Relaxed structures: Fm-3m TbAs(100) on P63/mmc Ti2AlC(0001)

7 cells of TbAs(100) on 15 of Ti2AlC(0001), with [01-3] along [1-210]; the film is strained by +2.9% and −1.0% in the plane and +0.0% along its normal. The learned potential PET-MAD placed the film on the substrate, for up to three pairs of terminations. DFT then relaxed up to 6 Å on each side of the interface, with the rest of the substrate held and the rest of the film rigid, and the same atoms of each slab alone.

The interface (30 Al, 28 As, 30 C, 28 Tb and 60 Ti atoms), relaxed in r2SCAN+rVV10:
176
Lattice="-4.578 -7.9293 0 10.682 -7.9293 0 0 0 35.84" pbc="T T F"
Al 6.11 -14.099 6.586
Al 1.532 -11.456 6.586
Al 4.584 -11.455 6.586
Al 7.636 -11.456 6.586
Al -3.046 -8.812 6.586
Al 0.006 -8.812 6.586
Al 3.058 -8.812 6.586
Al 6.11 -8.812 6.586
Al 9.162 -8.812 6.586
Al -1.52 -6.169 6.586
Al 1.532 -6.169 6.586
Al 4.584 -6.169 6.586
Al 7.636 -6.169 6.586
Al 0.006 -3.526 6.586
Al 3.058 -3.526 6.586
Ti 3.053 -12.335 8.819
Ti 6.105 -12.335 8.819
Ti -1.525 -9.692 8.819
Ti 1.527 -9.692 8.819
Ti 4.579 -9.692 8.819
Ti 7.631 -9.692 8.819
Ti -3.051 -7.049 8.819
Ti 0.001 -7.049 8.819
Ti 3.053 -7.049 8.819
Ti 6.105 -7.049 8.819
Ti 9.157 -7.049 8.819
Ti -1.525 -4.406 8.819
Ti 1.527 -4.406 8.819
Ti 4.579 -4.406 8.819
Ti 0.001 -1.762 8.819
C 4.579 -13.216 9.982
C 0.001 -10.573 9.982
C 3.053 -10.573 9.982
C 6.105 -10.573 9.982
C -1.525 -7.93 9.982
C 1.527 -7.93 9.982
C 4.579 -7.93 9.982
C 7.631 -7.93 9.982
C -3.051 -5.287 9.982
C 0.001 -5.287 9.982
C 3.053 -5.287 9.982
C 6.105 -5.287 9.982
C -1.525 -2.644 9.982
C 1.527 -2.644 9.982
C 0.001 -0.001 9.982
Ti 6.105 -14.097 11.129
Ti 1.527 -11.454 11.129
Ti 4.579 -11.454 11.129
Ti 7.631 -11.454 11.129
Ti -3.051 -8.811 11.129
Ti 0.001 -8.811 11.129
Ti 3.053 -8.811 11.129
Ti 6.105 -8.811 11.129
Ti 9.157 -8.811 11.129
Ti -1.525 -6.168 11.129
Ti 1.527 -6.168 11.129
Ti 4.579 -6.168 11.129
Ti 7.631 -6.168 11.129
Ti 0.001 -3.525 11.129
Ti 3.053 -3.525 11.129
Al 3.052 -12.335 13.377
Al 6.104 -12.334 13.377
Al -1.526 -9.691 13.377
Al 1.526 -9.691 13.377
Al 4.578 -9.691 13.377
Al 7.63 -9.691 13.377
Al -3.052 -7.048 13.377
Al 0 -7.048 13.377
Al 3.052 -7.048 13.377
Al 6.104 -7.048 13.377
Al 9.156 -7.048 13.377
Al -1.526 -4.405 13.377
Al 1.526 -4.405 13.377
Al 4.578 -4.405 13.377
Al 0 -1.762 13.377
Ti 6.081 -14.114 15.63
Ti 4.547 -11.477 15.645
Ti 7.613 -11.476 15.618
Ti -3.068 -8.815 15.614
Ti 0.039 -8.796 15.608
Ti 6.102 -8.81 15.647
Ti 9.162 -8.826 15.647
Ti -1.514 -6.143 15.609
Ti 0.01 -3.512 15.641
Ti 3.059 -3.52 15.639
Ti 1.523 -11.47 15.667
Ti 3.061 -8.798 15.652
Ti 4.586 -6.157 15.692
Ti 7.604 -6.182 15.682
Ti 1.544 -6.149 15.661
C -1.5 -7.901 16.718
C 4.546 -13.244 16.816
C 7.609 -13.232 16.773
C 0.006 -10.558 16.782
C 3.039 -10.579 16.813
C 6.08 -10.606 16.779
C 7.63 -7.957 16.816
C 1.567 -7.895 16.787
C 4.589 -7.931 16.815
C 0.006 -5.27 16.799
C 3.051 -5.262 16.831
C -1.525 -2.658 16.796
C 1.532 -2.617 16.788
C 0.008 -0.021 16.807
C 6.089 -5.291 16.871
Ti -1.506 -9.621 17.818
Ti 6.068 -12.378 17.926
Ti 7.613 -9.777 17.864
Ti 1.522 -9.666 17.904
Ti 4.576 -9.708 17.912
Ti -3.018 -7.062 17.854
Ti 0.016 -7.051 17.901
Ti 9.171 -7.088 17.939
Ti -1.57 -4.406 17.877
Ti 1.523 -4.346 17.943
Ti 3.015 -12.342 18.001
Ti 6.128 -7.085 18.006
Ti 3.112 -7.02 17.997
Ti 4.544 -4.354 17.993
Ti 0.003 -1.782 18.01
As 7.35 -11.784 20.154
As 1.344 -10.937 20.175
As 4.736 -8.424 20.22
As -1.263 -7.378 20.216
As 8.142 -6.137 20.172
As 2.464 -5.234 20.27
Tb 6.556 -14.701 20.731
Tb 4.37 -11.267 20.728
Tb 1.667 -8.041 20.71
Tb -0.451 -4.516 20.746
Tb 2.839 -2.349 20.71
As -0.024 -1.674 20.656
Tb 7.82 -8.957 20.753
Tb 5.295 -5.703 20.814
As 6.624 -14.691 23.507
Tb 7.201 -11.881 23.495
As 4.249 -11.328 23.501
Tb 1.279 -10.776 23.495
As 7.711 -9.033 23.512
Tb 4.773 -8.51 23.49
As 1.816 -7.964 23.494
Tb -1.125 -7.388 23.468
Tb 8.274 -6.215 23.519
As 5.325 -5.683 23.544
Tb 2.373 -5.134 23.485
As -0.554 -4.56 23.511
As 2.934 -2.313 23.492
Tb -0.014 -1.7 23.481
Tb 6.632 -14.736 26.391
As 7.174 -11.902 26.362
Tb 4.234 -11.337 26.391
As 1.288 -10.77 26.362
Tb 7.722 -9.072 26.391
As 4.776 -8.504 26.362
Tb 1.836 -7.939 26.391
As -1.11 -7.371 26.362
As 8.264 -6.239 26.362
Tb 5.324 -5.673 26.391
As 2.378 -5.106 26.362
Tb -0.562 -4.541 26.391
Tb 2.926 -2.275 26.391
As -0.02 -1.708 26.362
Tb 7.174 -11.901 29.174
Tb 1.288 -10.768 29.174
Tb 4.776 -8.503 29.174
Tb -1.111 -7.37 29.174
Tb 8.264 -6.237 29.174
Tb 2.378 -5.105 29.174
Tb -0.02 -1.706 29.174
As 6.632 -14.733 29.315
As 4.233 -11.335 29.315
As 7.722 -9.07 29.315
As 1.836 -7.937 29.315
As 5.324 -5.671 29.315
As -0.562 -4.539 29.315
As 2.925 -2.273 29.315

The strained slab of Fm-3m TbAs(100) alone (28 As and 28 Tb atoms), relaxed in r2SCAN+rVV10:
56
Lattice="-4.578 -7.9293 0 10.682 -7.9293 0 0 0 22.4" pbc="T T F"
As 7.18 -11.931 6.816
As 1.294 -10.798 6.816
As 4.782 -8.533 6.816
As -1.104 -7.4 6.816
As 8.27 -6.267 6.816
As 2.384 -5.134 6.816
As -0.014 -1.736 6.816
Tb 6.633 -14.763 6.96
Tb 4.235 -11.364 6.96
Tb 7.723 -9.099 6.96
Tb 1.836 -7.966 6.96
Tb 5.324 -5.7 6.96
Tb -0.562 -4.568 6.96
Tb 2.926 -2.302 6.96
Tb 7.179 -11.933 9.737
Tb 1.293 -10.8 9.737
Tb 4.781 -8.535 9.737
Tb -1.105 -7.402 9.737
Tb 8.269 -6.269 9.737
Tb 2.383 -5.136 9.737
Tb -0.015 -1.738 9.737
As 6.634 -14.764 9.776
As 4.236 -11.365 9.776
As 7.724 -9.1 9.776
As 1.838 -7.967 9.776
As 5.326 -5.702 9.776
As -0.56 -4.569 9.776
As 2.928 -2.304 9.776
As 7.177 -11.935 12.631
As 1.291 -10.802 12.631
As 4.779 -8.536 12.631
As -1.107 -7.403 12.631
As 8.267 -6.271 12.631
As 2.381 -5.138 12.631
As -0.017 -1.74 12.631
Tb 6.635 -14.768 12.661
Tb 4.237 -11.37 12.661
Tb 7.725 -9.104 12.661
Tb 1.839 -7.971 12.661
Tb 5.327 -5.706 12.661
Tb -0.559 -4.573 12.661
Tb 2.929 -2.307 12.661
Tb 7.176 -11.934 15.444
Tb 1.29 -10.801 15.444
Tb 4.778 -8.535 15.444
Tb -1.108 -7.402 15.444
Tb 8.266 -6.27 15.444
Tb 2.38 -5.137 15.444
Tb -0.018 -1.739 15.444
As 6.634 -14.766 15.584
As 4.236 -11.367 15.584
As 7.724 -9.102 15.584
As 1.838 -7.969 15.584
As 5.326 -5.704 15.584
As -0.56 -4.571 15.584
As 2.928 -2.305 15.584

The interface (30 Al, 28 As, 30 C, 28 Tb and 60 Ti atoms), relaxed in r2SCAN+rVV10:
176
Lattice="-4.578 -7.9293 0 10.682 -7.9293 0 0 0 35.84" pbc="T T F"
Ti 6.105 -14.099 6.608
Ti 1.527 -11.456 6.608
Ti 4.579 -11.456 6.608
Ti 7.631 -11.456 6.608
Ti -3.051 -8.813 6.608
Ti 0.001 -8.813 6.608
Ti 3.053 -8.813 6.608
Ti 6.105 -8.813 6.608
Ti 9.157 -8.813 6.608
Ti -1.525 -6.17 6.608
Ti 1.527 -6.17 6.608
Ti 4.579 -6.17 6.608
Ti 7.631 -6.17 6.608
Ti 0.001 -3.527 6.608
Ti 3.053 -3.527 6.608
C 4.58 -13.219 7.758
C 0.002 -10.576 7.758
C 3.054 -10.576 7.758
C 6.106 -10.576 7.758
C -1.524 -7.932 7.758
C 1.528 -7.933 7.758
C 4.58 -7.932 7.758
C 7.632 -7.932 7.758
C -3.05 -5.289 7.758
C 0.002 -5.289 7.758
C 3.054 -5.289 7.758
C 6.106 -5.289 7.758
C -1.524 -2.646 7.758
C 1.528 -2.646 7.758
C 0.002 -0.003 7.758
Ti 3.055 -12.337 8.907
Ti 6.107 -12.337 8.907
Ti -1.523 -9.694 8.907
Ti 1.529 -9.694 8.907
Ti 4.581 -9.694 8.907
Ti 7.633 -9.694 8.907
Ti -3.049 -7.051 8.907
Ti 0.003 -7.051 8.907
Ti 3.055 -7.051 8.907
Ti 6.107 -7.051 8.907
Ti 9.159 -7.051 8.907
Ti -1.523 -4.408 8.907
Ti 1.529 -4.408 8.907
Ti 4.581 -4.408 8.907
Ti 0.003 -1.765 8.907
Al 6.104 -14.097 11.165
Al 1.526 -11.454 11.165
Al 4.578 -11.453 11.165
Al 7.63 -11.453 11.165
Al -3.052 -8.81 11.165
Al 0 -8.81 11.165
Al 3.052 -8.81 11.165
Al 6.104 -8.81 11.165
Al 9.156 -8.81 11.165
Al -1.526 -6.167 11.165
Al 1.526 -6.167 11.165
Al 4.578 -6.167 11.165
Al 7.63 -6.167 11.165
Al 0 -3.524 11.165
Al 3.052 -3.524 11.165
Ti 3.045 -12.333 13.433
Ti 6.101 -12.318 13.427
Ti -1.532 -9.697 13.425
Ti 1.521 -9.691 13.437
Ti 7.617 -9.681 13.446
Ti 0.006 -7.054 13.423
Ti -3.055 -7.043 13.412
Ti 9.147 -7.048 13.429
Ti -1.527 -4.402 13.414
Ti 1.534 -4.406 13.44
Ti 4.568 -4.417 13.447
Ti 0.002 -1.761 13.426
Ti 4.584 -9.678 13.458
Ti 6.094 -7.057 13.467
Ti 3.061 -7.046 13.464
C 7.635 -13.203 14.546
C 6.104 -15.847 14.556
C 4.583 -13.216 14.56
C -0.013 -10.572 14.571
C 3.05 -10.58 14.572
C 6.104 -10.552 14.601
C -1.527 -7.936 14.551
C 1.517 -7.931 14.583
C 4.587 -7.927 14.633
C 7.621 -7.933 14.601
C -0.004 -5.291 14.553
C 3.058 -5.29 14.617
C 6.089 -5.288 14.588
C -1.53 -2.647 14.557
C 1.523 -2.635 14.574
Ti 6.13 -14.08 15.709
Ti 1.509 -11.453 15.722
Ti 4.587 -11.465 15.728
Ti 7.633 -11.451 15.725
Ti -3.053 -8.785 15.715
Ti -0.021 -8.818 15.735
Ti 3.039 -8.824 15.732
Ti 9.172 -8.816 15.716
Ti -1.529 -6.179 15.698
Ti 1.508 -6.162 15.731
Ti 7.636 -6.154 15.722
Ti -0.013 -3.532 15.715
Ti 3.044 -3.514 15.743
Ti 6.11 -8.815 15.832
Ti 4.586 -6.165 15.811
Al 3.081 -12.317 17.831
Al 9.201 -7.036 17.762
Al -1.544 -4.454 17.792
Al 1.543 -9.717 17.93
Al 2.932 -7.187 17.941
Al 0.002 -6.975 17.855
Al 0.034 -1.798 17.899
Al 6.112 -12.336 18.041
Al 4.365 -9.794 17.967
Al -1.658 -9.745 17.959
Al 7.854 -9.702 18.012
Al 1.455 -4.356 18
Al 4.564 -4.266 17.99
Al -3.03 -7.002 18.051
Al 6.29 -6.931 18.086
As -0.3 -10.891 20.437
As 9.077 -9.716 20.43
As 3.243 -8.567 20.366
As 0.825 -5.215 20.459
As 5.629 -11.959 20.555
As -2.691 -7.46 20.572
As 6.66 -6.302 20.56
Tb 5.104 -14.784 20.71
Tb 2.63 -11.384 20.682
Tb 6.165 -9.108 20.697
Tb 0.245 -8.084 20.679
Tb 3.773 -5.774 20.718
Tb -2.189 -4.628 20.72
Tb 1.341 -2.394 20.715
As 5.042 -14.812 23.51
Tb 5.597 -11.968 23.5
As 2.66 -11.41 23.493
Tb -0.288 -10.857 23.487
Tb 9.076 -9.714 23.488
As 6.145 -9.152 23.509
Tb 3.207 -8.581 23.49
As 0.265 -8.021 23.486
Tb -2.684 -7.456 23.498
Tb 6.689 -6.316 23.493
As 3.738 -5.752 23.514
Tb 0.804 -5.193 23.482
As -2.121 -4.621 23.523
As 1.339 -2.352 23.513
Tb 5.056 -14.813 26.397
As 5.597 -11.98 26.368
Tb 2.658 -11.415 26.397
As -0.289 -10.847 26.368
As 9.085 -9.714 26.368
Tb 6.146 -9.149 26.397
As 3.199 -8.582 26.368
Tb 0.26 -8.017 26.397
As -2.687 -7.449 26.368
As 6.687 -6.316 26.368
Tb 3.748 -5.751 26.397
As 0.801 -5.184 26.368
Tb -2.138 -4.618 26.397
Tb 1.35 -2.353 26.397
Tb 5.597 -11.979 29.181
Tb -0.289 -10.846 29.181
Tb 9.085 -9.713 29.181
Tb 3.199 -8.581 29.181
Tb -2.687 -7.448 29.181
Tb 6.687 -6.315 29.181
Tb 0.801 -5.182 29.181
As 5.055 -14.811 29.321
As 2.657 -11.413 29.321
As 6.145 -9.147 29.321
As 0.259 -8.014 29.321
As 3.747 -5.749 29.321
As -2.139 -4.616 29.321
As 1.349 -2.351 29.321
